Relaxed surfaces of ZrNI (Pmmn)

Miller indices refer to the conventional cell with roughly a = 3.7 Å, b = 4.1 Å, c = 9.2 Å. A slab's termination, or an adsorbate's site, needn't be the most stable one. Unless it was free, the lattice is the bulk crystal's, which may come from another functional.

A (001) slab (4 I, 4 N and 4 Zr atoms), relaxed in r2SCAN+rVV10:
12
Lattice="3.7412 0 0 0 4.1094 0 0 0 30.6987" pbc="T T F"
I 2.806 1.027 7.451
Zr 0.935 1.027 9.754
N 0.935 3.082 10.371
N 2.806 1.027 10.844
Zr 2.806 3.082 11.461
I 0.935 3.082 13.765
I 2.806 1.027 16.933
Zr 0.935 1.027 19.237
N 0.935 3.082 19.855
N 2.806 1.027 20.328
Zr 2.806 3.082 20.945
I 0.935 3.082 23.248

A (001) slab (6 I, 6 N and 6 Zr atoms), relaxed in r2SCAN+rVV10 with the first 6 atoms held:
18
Lattice="3.7412 0 0 0 4.1094 0 0 0 40.0952" pbc="T T F"
I 2.806 1.027 16.896
Zr 0.935 1.027 19.197
N 0.935 3.082 19.806
N 2.806 1.027 20.289
Zr 2.806 3.082 20.898
I 0.935 3.082 23.199
I 2.806 1.027 7.425
Zr 0.935 1.027 9.728
N 0.935 3.082 10.345
N 2.806 1.027 10.818
Zr 2.806 3.082 11.435
I 0.935 3.082 13.737
I 2.806 1.027 26.359
Zr 0.935 1.027 28.66
N 0.935 3.082 29.277
N 2.806 1.027 29.75
Zr 2.806 3.082 30.367
I 0.935 3.082 32.67
